Relaxed structures: Pnma CoB(001) on P63/mmc V2AlC(0001)

6 cells of CoB(001) on 13 of V2AlC(0001), with [1-30] along [7-5-20]; the film is strained by +1.7% and −1.4% in the plane and +0.2% along its normal. The learned potential PET-MAD placed the film on the substrate, for up to three pairs of terminations. DFT then relaxed up to 6 Å on each side of the interface, with the rest of the substrate held and the rest of the film rigid, and the same atoms of each slab alone.

The interface (26 Al, 72 B, 26 C, 72 Co and 52 V atoms), relaxed in r2SCAN+rVV10:
248
Lattice="-2.8797 9.9757 0 -7.1993 -7.4818 0 0 0 38.4" pbc="T T F"
Al -7.198 -5.815 7.595
Al -5.758 -3.321 7.595
Al -7.198 -0.827 7.595
Al -4.318 -0.827 7.595
Al -1.438 -0.827 7.595
Al -8.638 1.667 7.595
Al -5.758 1.667 7.595
Al -2.878 1.667 7.595
Al -7.198 4.161 7.595
Al -4.318 4.161 7.595
Al -1.438 4.161 7.595
Al -5.758 6.655 7.595
Al -2.878 6.655 7.595
V -7.199 -4.155 9.799
V -4.319 -4.155 9.799
V -8.639 -1.661 9.799
V -5.759 -1.661 9.799
V -2.879 -1.661 9.799
V -7.199 0.833 9.799
V -4.319 0.833 9.799
V -1.439 0.833 9.799
V -8.639 3.327 9.799
V -5.759 3.327 9.799
V -2.879 3.327 9.799
V -4.319 5.821 9.799
V -2.879 8.315 9.799
C -7.199 -7.478 10.922
C -5.759 -4.984 10.922
C -7.199 -2.49 10.922
C -4.319 -2.49 10.922
C -8.639 0.003 10.922
C -5.759 0.003 10.922
C -2.88 0.004 10.922
C -7.199 2.497 10.922
C -4.319 2.497 10.922
C -1.44 2.497 10.922
C -5.759 4.991 10.922
C -2.88 4.991 10.922
C -4.319 7.485 10.922
V -7.199 -5.816 12.055
V -5.759 -3.323 12.055
V -7.199 -0.829 12.055
V -4.319 -0.829 12.055
V -1.44 -0.829 12.055
V -8.639 1.665 12.055
V -5.759 1.665 12.055
V -2.879 1.665 12.055
V -7.199 4.159 12.055
V -4.319 4.159 12.055
V -1.44 4.159 12.055
V -5.759 6.653 12.055
V -2.879 6.653 12.055
Al -7.199 -4.157 14.203
Al -4.32 -4.157 14.203
Al -8.639 -1.663 14.203
Al -5.76 -1.663 14.203
Al -2.88 -1.663 14.203
Al -7.199 0.831 14.203
Al -4.32 0.831 14.203
Al -1.44 0.831 14.203
Al -8.639 3.325 14.203
Al -5.76 3.325 14.203
Al -2.88 3.325 14.203
Al -4.32 5.819 14.203
Al -2.88 8.313 14.203
V -7.22 -5.83 16.339
V -5.807 -3.307 16.35
V -8.637 1.685 16.337
V -4.328 4.183 16.344
V -2.878 6.666 16.344
V -1.431 -0.864 16.387
V -7.175 -0.81 16.372
V -4.335 -0.816 16.382
V -2.871 1.623 16.353
V -5.75 1.679 16.361
V -1.401 4.144 16.361
V -7.189 4.178 16.353
V -5.743 6.637 16.375
C -5.815 -4.982 17.4
C -4.379 -2.48 17.415
C -8.594 0.051 17.442
C -7.185 2.566 17.449
C -2.86 5.002 17.429
C -7.199 -2.515 17.525
C -5.766 0.014 17.529
C -2.883 -0.031 17.512
C -1.413 2.445 17.469
C -4.307 2.5 17.455
C -5.765 5.007 17.526
C -4.271 7.438 17.536
C -2.888 9.948 17.481
V -4.447 -4.108 18.542
V -2.903 -1.791 18.541
V -8.636 -1.626 18.538
V -2.858 3.319 18.48
V -1.438 0.789 18.631
V -4.319 0.862 18.623
V -7.17 0.964 18.616
V -8.69 3.365 18.553
V -5.705 3.374 18.638
V -5.792 -1.673 18.664
V -4.225 5.759 18.715
V -2.77 8.271 18.654
V -7.227 -4.238 18.752
B -5.457 -5.045 20.313
B -4.43 -2.238 20.316
B -8.848 1.977 20.259
B -3.827 3.929 20.332
B -2.664 6.618 20.291
Co -8.06 0.081 20.44
Co -7.16 3.245 20.435
Co -1.845 4.613 20.409
Co -6.255 5.95 20.45
Co -2.954 -0.821 20.491
Co -2.315 2.014 20.453
B -3.932 0.813 20.656
Co -5.461 -0.434 21.04
Co -6.859 -6.245 21.107
Co -6.041 -3.253 21.08
B -7.939 -4.388 21.223
B -7.253 -1.584 21.174
B -6.585 1.397 21.216
Co -4.789 2.44 21.203
Co -3.27 8.387 21.2
B -1.451 0.238 21.285
B -5.597 4.295 21.308
B -5.046 7.303 21.276
Co -3.982 5.56 21.358
B -7.891 -2.895 22.213
B -7.178 -0.004 22.227
Co -3.96 -2.298 22.283
B -2.108 -1.171 22.294
Co -9.001 -1.141 22.299
B -1.381 1.738 22.288
Co -8.301 1.858 22.267
B -6.458 2.936 22.296
Co -7.574 4.801 22.291
Co -3.208 0.672 22.405
Co -2.575 3.522 22.395
B -5.701 5.872 22.371
Co -7.196 -4.562 23.173
B -5.389 -3.476 23.212
Co -6.468 -1.677 23.17
B -4.674 -0.586 23.233
Co -0.703 0.01 23.22
Co -5.787 1.187 23.203
B -8.983 3.586 23.203
B -2.498 8.153 23.217
B -3.967 2.333 23.283
Co -5.034 4.117 23.255
B -3.229 5.252 23.281
Co -4.313 7.121 23.265
B -5.429 -5.016 24.199
B -4.711 -2.112 24.211
Co -2.885 -1.018 24.227
Co -7.916 0.216 24.199
B -4.004 0.799 24.245
B -9.015 2.048 24.204
Co -7.202 3.129 24.205
Co -1.415 4.791 24.232
Co -6.481 6.048 24.223
B -2.527 6.621 24.208
Co -2.137 1.902 24.251
B -3.255 3.709 24.256
Co -6.843 -6.207 25.175
B -7.933 -4.399 25.177
Co -6.124 -3.297 25.175
B -7.213 -1.49 25.177
Co -5.404 -0.388 25.175
B -1.453 0.173 25.177
B -6.493 1.42 25.177
Co -4.684 2.522 25.175
B -5.773 4.329 25.177
Co -3.964 5.431 25.175
B -5.053 7.239 25.177
Co -3.244 8.341 25.175
B -7.906 -2.863 26.152
Co -3.955 -2.302 26.152
B -2.147 -1.201 26.152
Co -8.995 -1.055 26.152
B -7.186 0.046 26.152
Co -3.235 0.607 26.152
B -1.427 1.709 26.152
Co -8.275 1.854 26.152
B -6.466 2.956 26.152
Co -2.515 3.517 26.152
Co -7.555 4.764 26.152
B -5.746 5.865 26.152
Co -7.203 -4.581 27.11
B -5.387 -3.488 27.11
Co -6.483 -1.671 27.11
B -4.667 -0.579 27.11
Co -0.724 -0.009 27.11
Co -5.763 1.238 27.11
B -3.947 2.331 27.11
B -8.987 3.578 27.11
Co -5.043 4.148 27.11
B -3.227 5.241 27.11
Co -4.323 7.057 27.11
B -2.507 8.15 27.11
B -5.407 -5.027 28.073
B -4.688 -2.118 28.073
Co -2.883 -1.021 28.074
Co -7.923 0.226 28.074
B -3.968 0.792 28.073
Co -2.163 1.889 28.074
B -9.007 2.039 28.073
Co -7.203 3.136 28.074
B -3.248 3.701 28.073
Co -1.443 4.799 28.074
Co -6.483 6.046 28.074
B -2.528 6.611 28.073
Co -6.865 -6.211 28.987
Co -6.145 -3.301 28.987
Co -5.425 -0.391 28.987
Co -4.705 2.518 28.987
Co -3.985 5.428 28.987
Co -3.265 8.337 28.987
B -7.965 -4.394 29.075
B -7.245 -1.484 29.075
B -1.485 0.178 29.075
B -6.525 1.426 29.075
B -5.805 4.335 29.075
B -5.085 7.245 29.075
B -7.928 -2.859 30.054
Co -3.981 -2.291 30.08
B -2.169 -1.197 30.054
Co -9.021 -1.044 30.08
B -7.208 0.05 30.054
Co -3.261 0.619 30.08
B -1.449 1.713 30.054
Co -8.301 1.866 30.08
B -6.488 2.96 30.054
Co -2.541 3.528 30.08
Co -7.581 4.775 30.08
B -5.768 5.869 30.054
B -5.386 -3.49 30.827
B -4.667 -0.58 30.827
B -3.947 2.329 30.827
B -8.986 3.576 30.827
B -3.227 5.239 30.827
B -2.507 8.149 30.827
Co -7.062 -4.62 30.85
Co -6.342 -1.71 30.85
Co -0.583 -0.048 30.85
Co -5.622 1.199 30.85
Co -4.902 4.109 30.85
Co -4.183 7.019 30.85

The strained slab of Pnma CoB(001) alone (72 B and 72 Co atoms), relaxed in r2SCAN+rVV10:
144
Lattice="-2.8797 9.9757 0 -7.1993 -7.4818 0 0 0 24" pbc="T T F"
Co -2.997 -0.978 6.788
Co -8.036 0.269 6.788
Co -2.277 1.932 6.788
Co -7.316 3.179 6.788
Co -1.557 4.841 6.788
Co -6.597 6.088 6.788
B -5.415 -5.011 6.851
B -4.695 -2.102 6.851
B -3.975 0.808 6.851
B -9.014 2.055 6.851
B -3.255 3.718 6.851
B -2.535 6.627 6.851
Co -6.786 -6.215 7.599
B -7.887 -4.399 7.576
Co -6.066 -3.306 7.599
B -7.167 -1.49 7.576
Co -5.346 -0.396 7.599
B -1.408 0.173 7.576
B -6.447 1.42 7.576
Co -4.626 2.513 7.599
B -5.727 4.33 7.576
Co -3.906 5.423 7.599
B -5.007 7.239 7.576
Co -3.186 8.332 7.599
B -7.861 -2.862 8.575
B -2.102 -1.199 8.575
B -7.141 0.048 8.575
B -1.382 1.71 8.575
B -6.421 2.957 8.575
B -5.701 5.867 8.575
Co -3.926 -2.292 8.674
Co -8.965 -1.045 8.674
Co -3.206 0.617 8.674
Co -8.245 1.864 8.674
Co -2.486 3.527 8.674
Co -7.525 4.774 8.674
Co -7.201 -4.568 9.554
B -5.38 -3.476 9.584
Co -6.481 -1.658 9.554
B -4.66 -0.566 9.584
Co -0.722 0.004 9.554
Co -5.761 1.251 9.554
B -3.94 2.344 9.584
B -8.979 3.591 9.584
Co -5.041 4.161 9.554
B -3.22 5.253 9.584
Co -4.322 7.07 9.554
B -2.5 8.163 9.584
B -5.41 -5.012 10.556
B -4.69 -2.102 10.556
Co -2.862 -1.013 10.563
Co -7.902 0.234 10.563
B -3.97 0.807 10.556
Co -2.142 1.897 10.563
B -9.01 2.054 10.556
Co -7.182 3.144 10.563
B -3.25 3.717 10.556
Co -1.422 4.806 10.563
Co -6.462 6.053 10.563
B -2.53 6.627 10.556
Co -6.837 -6.199 11.51
B -7.926 -4.391 11.513
Co -6.117 -3.289 11.51
B -7.206 -1.481 11.513
Co -5.397 -0.379 11.51
B -1.446 0.181 11.513
B -6.486 1.428 11.513
Co -4.677 2.53 11.51
B -5.766 4.338 11.513
Co -3.957 5.44 11.51
B -5.046 7.248 11.513
Co -3.237 8.349 11.51
B -7.899 -2.855 12.487
Co -3.948 -2.294 12.488
B -2.14 -1.192 12.487
Co -8.988 -1.047 12.488
B -7.179 0.055 12.487
Co -3.228 0.616 12.488
B -1.42 1.718 12.487
Co -8.268 1.863 12.488
B -6.459 2.964 12.487
Co -2.509 3.525 12.488
Co -7.548 4.772 12.488
B -5.739 5.874 12.487
Co -7.196 -4.572 13.445
B -5.38 -3.48 13.445
Co -6.476 -1.663 13.445
B -4.66 -0.57 13.445
Co -0.717 0 13.445
Co -5.756 1.247 13.445
B -3.94 2.34 13.445
B -8.98 3.587 13.445
Co -5.037 4.156 13.445
B -3.22 5.249 13.445
Co -4.317 7.066 13.445
B -2.501 8.159 13.445
B -5.401 -5.019 14.408
B -4.681 -2.109 14.408
Co -2.876 -1.012 14.409
Co -7.916 0.235 14.409
B -3.961 0.8 14.408
Co -2.156 1.898 14.409
B -9 2.047 14.408
Co -7.196 3.145 14.409
B -3.241 3.71 14.408
Co -1.437 4.807 14.409
Co -6.476 6.054 14.409
B -2.521 6.62 14.408
Co -6.858 -6.202 15.322
Co -6.138 -3.292 15.322
Co -5.418 -0.383 15.322
Co -4.698 2.527 15.322
Co -3.978 5.436 15.322
Co -3.258 8.346 15.322
B -7.958 -4.385 15.41
B -7.238 -1.476 15.41
B -1.479 0.187 15.41
B -6.518 1.434 15.41
B -5.798 4.344 15.41
B -5.078 7.253 15.41
B -7.921 -2.851 16.389
Co -3.974 -2.282 16.415
B -2.162 -1.188 16.389
Co -9.014 -1.035 16.415
B -7.201 0.059 16.389
Co -3.254 0.627 16.415
B -1.442 1.721 16.389
Co -8.294 1.874 16.415
B -6.481 2.968 16.389
Co -2.534 3.537 16.415
Co -7.574 4.784 16.415
B -5.761 5.878 16.389
Co -7.056 -4.611 17.186
B -5.38 -3.481 17.162
Co -6.336 -1.702 17.186
B -4.66 -0.571 17.162
Co -0.576 -0.039 17.186
Co -5.616 1.208 17.186
B -3.94 2.338 17.162
B -8.979 3.585 17.162
Co -4.896 4.117 17.186
B -3.22 5.248 17.162
Co -4.176 7.027 17.186
B -2.5 8.157 17.162

The interface (26 Al, 72 B, 26 C, 72 Co and 52 V atoms), relaxed in r2SCAN+rVV10:
248
Lattice="-2.8797 9.9757 0 -7.1993 -7.4818 0 0 0 38.4" pbc="T T F"
Al -7.198 -5.815 7.593
Al -5.758 -3.321 7.593
Al -7.198 -0.827 7.593
Al -4.318 -0.827 7.593
Al -1.438 -0.827 7.593
Al -8.638 1.667 7.593
Al -5.758 1.667 7.593
Al -2.878 1.667 7.593
Al -7.198 4.161 7.593
Al -4.318 4.161 7.593
Al -1.438 4.161 7.593
Al -5.758 6.655 7.593
Al -2.878 6.655 7.593
V -7.199 -4.155 9.797
V -4.319 -4.155 9.797
V -8.639 -1.661 9.797
V -5.759 -1.661 9.797
V -2.879 -1.661 9.797
V -7.199 0.833 9.797
V -4.319 0.833 9.797
V -1.439 0.833 9.797
V -8.639 3.327 9.797
V -5.759 3.327 9.797
V -2.879 3.327 9.797
V -4.319 5.821 9.797
V -2.879 8.315 9.797
C -7.199 -7.478 10.921
C -5.759 -4.984 10.921
C -7.199 -2.49 10.921
C -4.319 -2.49 10.921
C -8.639 0.003 10.921
C -5.759 0.003 10.921
C -2.88 0.004 10.921
C -7.199 2.497 10.921
C -4.319 2.497 10.921
C -1.44 2.497 10.921
C -5.759 4.991 10.921
C -2.88 4.991 10.921
C -4.319 7.485 10.921
V -7.199 -5.816 12.053
V -5.759 -3.323 12.053
V -7.199 -0.829 12.053
V -4.319 -0.829 12.053
V -1.44 -0.829 12.053
V -8.639 1.665 12.053
V -5.759 1.665 12.053
V -2.879 1.665 12.053
V -7.199 4.159 12.053
V -4.319 4.159 12.053
V -1.44 4.159 12.053
V -5.759 6.653 12.053
V -2.879 6.653 12.053
Al -7.199 -4.157 14.201
Al -4.32 -4.157 14.201
Al -8.639 -1.663 14.201
Al -5.76 -1.663 14.201
Al -2.88 -1.663 14.201
Al -7.199 0.831 14.201
Al -4.32 0.831 14.201
Al -1.44 0.831 14.201
Al -8.639 3.325 14.201
Al -5.76 3.325 14.201
Al -2.88 3.325 14.201
Al -4.32 5.819 14.201
Al -2.88 8.313 14.201
V -5.732 -3.302 16.323
V -4.318 -0.86 16.339
V -7.203 -0.795 16.32
V -5.788 1.674 16.331
V -1.453 4.152 16.334
V -7.239 -5.819 16.382
V -1.421 -0.826 16.379
V -8.684 1.7 16.399
V -2.867 1.656 16.359
V -7.197 4.166 16.367
V -4.31 4.153 16.359
V -5.724 6.623 16.366
V -2.865 6.67 16.35
C -5.745 -4.937 17.433
C -7.184 -2.441 17.359
C -5.809 -0.022 17.439
C -4.322 -2.497 17.481
C -8.654 0.043 17.477
C -2.869 -0.024 17.467
C -7.247 2.52 17.499
C -4.326 2.473 17.466
C -1.466 2.497 17.526
C -5.735 4.983 17.54
C -2.821 4.968 17.455
C -4.267 7.453 17.486
C -0.061 0.015 17.565
V -7.2 -4.076 18.494
V -8.574 -1.611 18.543
V -4.373 0.774 18.467
V -4.292 -4.132 18.585
V -2.852 -1.71 18.564
V -7.226 0.879 18.615
V -5.763 3.272 18.568
V -8.757 3.45 18.629
V -4.187 5.766 18.637
V -5.786 -1.662 18.656
V -2.896 3.286 18.659
V -1.535 0.808 18.787
V -2.901 8.322 18.753
B -7.328 -2.728 20.29
B -1.618 -1.001 20.325
B -2.524 6.678 20.292
B -5.24 -4.936 20.383
Co -3.733 -0.848 20.432
B -3.61 1.171 20.425
Co -2.186 4.67 20.419
Co -4.555 6.95 20.446
Co -7.227 -4.896 20.483
Co -5.708 1.137 20.457
Co -7.765 2.983 20.501
B -5.834 3.094 20.659
Co -8.285 0.572 21.123
B -5.986 -3.482 21.195
Co -3.985 -3.443 21.215
B -8.178 -1.416 21.203
Co -6.091 -1.386 21.232
Co -0.23 0.219 21.213
Co -4.568 4.487 21.209
B -3.141 8.13 21.215
B -2.313 0.327 21.297
Co -2.368 2.405 21.319
B -6.667 4.497 21.258
B -4.425 2.413 21.378
B -7.786 -5.425 22.338
Co -5.678 -5.417 22.326
Co -7.848 -3.29 22.279
B -4.249 -1.613 22.277
Co -2.152 -1.534 22.304
B -6.386 0.422 22.279
B -8.511 2.452 22.296
B -2.767 4.19 22.299
B -4.985 6.283 22.279
Co -2.854 6.286 22.259
Co -4.264 0.519 22.37
Co -6.394 2.489 22.443
B -6.962 -6.724 23.246
Co -5.505 -2.968 23.227
B -3.407 -2.908 23.226
Co -7.676 -0.905 23.215
B -7.718 1.165 23.236
Co -6.205 4.95 23.229
B -4.106 4.989 23.238
Co -2.619 8.636 23.218
B -5.556 -0.853 23.25
Co -1.864 0.781 23.253
Co -4.011 2.901 23.27
B -1.912 2.896 23.281
Co -7.267 -4.842 24.226
B -5.162 -4.8 24.219
B -7.328 -2.721 24.214
Co -3.705 -1.088 24.228
B -1.576 -1.052 24.22
B -3.727 1.028 24.239
Co -8.004 3.048 24.238
Co -2.246 4.736 24.214
Co -4.416 6.82 24.202
B -2.296 6.838 24.215
Co -5.852 0.96 24.254
B -5.879 3.105 24.25
B -6.009 -3.512 25.189
Co -3.898 -3.472 25.191
B -8.169 -1.434 25.189
Co -6.058 -1.394 25.191
B -2.409 0.228 25.189
Co -0.299 0.269 25.191
Co -8.218 0.684 25.191
B -4.569 2.307 25.189
Co -2.459 2.347 25.191
B -6.729 4.385 25.189
Co -4.618 4.425 25.191
B -3.129 8.126 25.189
Co -5.698 -5.343 26.156
Co -7.858 -3.265 26.156
B -4.208 -1.641 26.159
Co -2.098 -1.602 26.156
B -6.368 0.437 26.159
Co -4.258 0.476 26.156
B -0.609 2.099 26.159
B -8.528 2.515 26.159
Co -6.418 2.555 26.156
B -2.769 4.178 26.159
B -4.928 6.256 26.159
Co -2.818 6.295 26.156
B -6.969 -6.669 27.119
Co -5.482 -2.961 27.093
B -3.369 -2.928 27.119
Co -7.642 -0.882 27.093
B -5.529 -0.85 27.119
Co -1.882 0.78 27.093
B -7.689 1.228 27.119
Co -4.042 2.859 27.093
B -1.929 2.891 27.119
Co -6.202 4.937 27.093
B -4.089 4.969 27.119
Co -2.602 8.678 27.093
Co -7.276 -4.826 28.094
B -5.192 -4.821 28.08
B -7.351 -2.743 28.08
Co -3.676 -1.085 28.094
B -1.592 -1.08 28.08
Co -5.836 0.993 28.094
B -3.752 0.998 28.08
Co -7.995 3.071 28.094
B -5.912 3.077 28.08
Co -2.236 4.734 28.094
Co -4.396 6.812 28.094
B -2.312 6.817 28.08
B -5.991 -3.49 29.048
Co -3.934 -3.515 28.985
B -8.151 -1.412 29.048
Co -6.094 -1.436 28.985
Co -0.334 0.226 28.985
B -2.391 0.25 29.048
Co -8.254 0.642 28.985
B -4.551 2.329 29.048
Co -2.494 2.304 28.985
B -6.711 4.407 29.048
Co -4.654 4.383 28.985
B -3.111 8.148 29.048
Co -5.693 -5.344 30.017
Co -7.853 -3.266 30.017
Co -2.093 -1.603 30.017
Co -4.253 0.475 30.017
Co -6.413 2.554 30.017
Co -2.813 6.295 30.017
B -7.694 -5.26 30.217
B -4.094 -1.519 30.217
B -6.254 0.559 30.217
B -8.413 2.637 30.217
B -2.654 4.3 30.217
B -4.814 6.378 30.217
B -7.008 -6.707 30.861
B -3.408 -2.967 30.861
Co -5.374 -2.85 30.862
B -5.568 -0.888 30.861
Co -7.534 -0.772 30.862
Co -1.775 0.891 30.862
B -7.728 1.19 30.861
Co -9.694 1.306 30.862
B -1.968 2.853 30.861
Co -3.935 2.969 30.862
B -4.128 4.931 30.861
Co -6.094 5.047 30.862

The strained slab of Pnma CoB(001) alone (72 B and 72 Co atoms), relaxed in r2SCAN+rVV10:
144
Lattice="-2.8797 9.9757 0 -7.1993 -7.4818 0 0 0 24" pbc="T T F"
B -5.155 -4.766 6.791
Co -7.139 -4.666 6.814
B -7.315 -2.688 6.791
B -1.555 -1.025 6.791
Co -3.539 -0.926 6.814
B -3.715 1.053 6.791
Co -5.699 1.153 6.814
B -5.875 3.131 6.791
Co -7.859 3.231 6.814
Co -2.099 4.894 6.814
B -2.275 6.872 6.791
Co -4.259 6.972 6.814
B -5.84 -3.317 7.41
B -8.001 -1.239 7.411
B -2.241 0.424 7.41
B -4.401 2.502 7.411
B -6.561 4.58 7.411
B -2.961 8.322 7.41
Co -3.843 -3.403 7.609
Co -6.003 -1.324 7.609
Co -0.243 0.339 7.609
Co -8.162 0.754 7.609
Co -2.403 2.417 7.609
Co -4.563 4.495 7.609
B -7.785 -5.338 8.619
B -4.186 -1.597 8.619
B -6.345 0.482 8.619
B -8.505 2.56 8.619
B -2.746 4.223 8.619
B -4.905 6.301 8.619
Co -5.75 -5.383 8.671
Co -7.91 -3.304 8.671
Co -2.15 -1.642 8.671
Co -4.31 0.436 8.671
Co -6.47 2.515 8.671
Co -2.87 6.256 8.671
B -7.006 -6.689 9.592
Co -5.483 -2.945 9.554
B -3.407 -2.948 9.592
Co -7.643 -0.867 9.554
B -5.566 -0.87 9.592
Co -1.883 0.796 9.554
B -7.726 1.208 9.592
Co -4.043 2.874 9.554
B -1.967 2.871 9.592
B -4.127 4.949 9.592
Co -6.203 4.953 9.554
Co -2.603 8.694 9.554
B -5.17 -4.783 10.548
B -7.33 -2.705 10.548
B -1.57 -1.043 10.548
B -3.73 1.036 10.548
B -5.89 3.114 10.548
B -2.29 6.855 10.548
Co -7.286 -4.819 10.563
Co -3.687 -1.078 10.563
Co -5.846 1 10.563
Co -8.006 3.079 10.563
Co -2.247 4.741 10.563
Co -4.407 6.82 10.563
B -6.009 -3.497 11.517
Co -3.899 -3.457 11.518
B -8.169 -1.419 11.517
Co -6.058 -1.379 11.518
B -2.41 0.244 11.517
Co -0.299 0.284 11.518
Co -8.218 0.7 11.518
B -4.569 2.322 11.517
Co -2.459 2.362 11.518
B -6.729 4.4 11.517
Co -4.619 4.44 11.518
B -3.129 8.141 11.517
B -7.808 -5.367 12.486
Co -5.698 -5.328 12.483
Co -7.858 -3.249 12.483
B -4.209 -1.626 12.486
Co -2.099 -1.587 12.483
B -6.368 0.452 12.486
Co -4.258 0.491 12.483
B -8.528 2.53 12.486
Co -6.418 2.57 12.483
B -2.769 4.193 12.486
B -4.929 6.271 12.486
Co -2.818 6.311 12.483
B -6.969 -6.654 13.447
Co -5.482 -2.945 13.421
B -3.369 -2.913 13.447
Co -7.642 -0.867 13.421
B -5.529 -0.835 13.447
Co -1.882 0.795 13.421
B -7.689 1.243 13.447
Co -4.042 2.874 13.421
B -1.929 2.906 13.447
Co -6.202 4.952 13.421
B -4.089 4.984 13.447
Co -2.603 8.693 13.421
Co -7.276 -4.811 14.421
B -5.192 -4.806 14.408
B -7.352 -2.727 14.408
Co -3.676 -1.07 14.421
B -1.592 -1.065 14.408
Co -5.836 1.008 14.421
B -3.752 1.013 14.408
Co -7.996 3.086 14.421
B -5.912 3.092 14.408
Co -2.236 4.749 14.421
Co -4.396 6.827 14.421
B -2.312 6.833 14.408
Co -3.934 -3.499 15.312
Co -6.094 -1.421 15.312
Co -0.335 0.241 15.312
Co -8.254 0.657 15.312
Co -2.494 2.32 15.312
Co -4.654 4.398 15.312
B -5.991 -3.475 15.376
B -8.151 -1.397 15.376
B -2.392 0.266 15.376
B -4.551 2.344 15.376
B -6.711 4.422 15.376
B -3.112 8.163 15.376
Co -5.693 -5.329 16.345
Co -7.853 -3.25 16.345
Co -2.094 -1.588 16.345
Co -4.253 0.491 16.345
Co -6.413 2.569 16.345
Co -2.814 6.31 16.345
B -7.694 -5.245 16.544
B -4.094 -1.504 16.544
B -6.254 0.574 16.544
B -8.414 2.652 16.544
B -2.654 4.315 16.544
B -4.814 6.393 16.544
B -7.008 -6.692 17.189
B -3.408 -2.951 17.189
Co -5.375 -2.835 17.189
B -5.568 -0.873 17.189
Co -7.534 -0.757 17.189
Co -1.775 0.906 17.189
B -7.728 1.205 17.189
Co -9.694 1.321 17.189
B -1.968 2.868 17.189
Co -3.935 2.984 17.189
B -4.128 4.946 17.189
Co -6.095 5.062 17.189
